Relaxed crystal structures

Sr2CoSbO6 (P-1), relaxed in r2SCAN:
{"group": "P-1", "cell": {"a": 5.528, "b": 5.549, "c": 9.499, "alpha": 74.39, "beta": 73.99, "gamma": 60.78}, "sites": [["Sr", "2i", 0.1205, 0.1206, 0.6276], ["Sr", "2i", 0.3736, 0.3698, 0.8758], ["Co", "1a", 0, 0, 0], ["Co", "1h", 0.5, 0.5, 0.5], ["Sb", "2i", 0.2528, 0.2556, 0.2464], ["O", "2i", 0.0701, 0.1712, 0.1269], ["O", "2i", 0.1039, 0.5955, 0.6167], ["O", "2i", 0.1504, 0.6375, 0.1289], ["O", "2i", 0.3569, 0.8852, 0.3699], ["O", "2i", 0.3806, 0.901, 0.8878], ["O", "2i", 0.4303, 0.3517, 0.366]]}

TlSr2CoO5 (P4/mmm), relaxed in r2SCAN:
{"group": "P4/mmm", "cell": {"a": 5.25, "c": 8.808}, "sites": [["Tl", "1a", 0, 0, 0], ["Tl", "1c", 0.5, 0.5, 0], ["Co", "1b", 0, 0, 0.5], ["Co", "1d", 0.5, 0.5, 0.5], ["Sr", "4i", 0, 0.5, 0.2865], ["O", "2f", 0, 0.5, 0], ["O", "2g", 0, 0, 0.24], ["O", "2h", 0.5, 0.5, 0.2379], ["O", "4k", 0.2526, 0.2526, 0.5]]}

SrCo3O5 (Cmcm), relaxed in r2SCAN:
{"group": "Cmcm", "cell": {"a": 3.011, "b": 10.016, "c": 12.144}, "sites": [["Sr", "4c", 0, 0.5275, 0.25], ["Co", "4a", 0, 0, 0], ["Co", "8f", 0, 0.2761, 0.1035], ["O", "4c", 0, 0.2103, 0.25], ["O", "8f", 0, 0.3427, 0.5523], ["O", "8f", 0, 0.1061, 0.6282]]}

Sr2CoSbO6 (P-1), relaxed in r2SCAN:
{"group": "P-1", "cell": {"a": 5.622, "b": 5.601, "c": 9.975, "alpha": 88.17, "beta": 74.04, "gamma": 120.39}, "sites": [["Sr", "2i", 0.7222, 0.8545, 0.4065], ["Sr", "2i", 0.4393, 0.74, 0.8598], ["Co", "1a", 0, 0, 0], ["Co", "1g", 0, 0.5, 0.5], ["Sb", "2i", 0.1645, 0.5498, 0.2266], ["O", "2i", 0.0144, 0.1871, 0.159], ["O", "2i", 0.563, 0.717, 0.0988], ["O", "2i", 0.0803, 0.7307, 0.0938], ["O", "2i", 0.2198, 0.3635, 0.3831], ["O", "2i", 0.2511, 0.8375, 0.3514], ["O", "2i", 0.7652, 0.3741, 0.3785]]}

Sr2BiCoO6 (P-1), relaxed in r2SCAN:
{"group": "P-1", "cell": {"a": 5.588, "b": 5.741, "c": 9.935, "alpha": 88.21, "beta": 75.47, "gamma": 119.84}, "sites": [["Sr", "2i", 0.7197, 0.851, 0.4077], ["Sr", "2i", 0.4684, 0.7705, 0.8394], ["Co", "1a", 0, 0, 0], ["Co", "1g", 0, 0.5, 0.5], ["Bi", "2i", 0.184, 0.5571, 0.2136], ["O", "2i", 0.0017, 0.1642, 0.1626], ["O", "2i", 0.6163, 0.6937, 0.105], ["O", "2i", 0.1729, 0.8101, 0.0633], ["O", "2i", 0.2057, 0.3513, 0.3908], ["O", "2i", 0.2657, 0.8336, 0.3642], ["O", "2i", 0.772, 0.406, 0.3718]]}

Sr2CoSbO6 (P21/c), relaxed in r2SCAN:
{"group": "P2_1/n", "cell": {"a": 5.686, "b": 5.658, "c": 7.703, "beta": 90.42}, "sites": [["Sr", "4e", 0.9983, 0.5104, 0.2502], ["Co", "2a", 0, 0, 0], ["Sb", "2d", 0, 0, 0.5], ["O", "4e", 0.0478, 0.9968, 0.2424], ["O", "4e", 0.2716, 0.2404, 0.974], ["O", "4e", 0.2421, 0.7299, 0.9739]]}

Sr2CoSbO6 (Cmc21), relaxed in r2SCAN:
{"group": "Cmc2_1", "cell": {"a": 5.544, "b": 9.692, "c": 9.477}, "sites": [["Sr", "4a", 0, 0.0033, 0], ["Sr", "4a", 0, 0.3363, 0.2885], ["Co", "4a", 0, 0.3471, 0.9354], ["Sb", "4a", 0, 0.3208, 0.6605], ["O", "4a", 0, 0.1865, 0.8234], ["O", "4a", 0, 0.4689, 0.5226], ["O", "8b", 0.2293, 0.4098, 0.7976], ["O", "8b", 0.248, 0.2847, 0.0656]]}
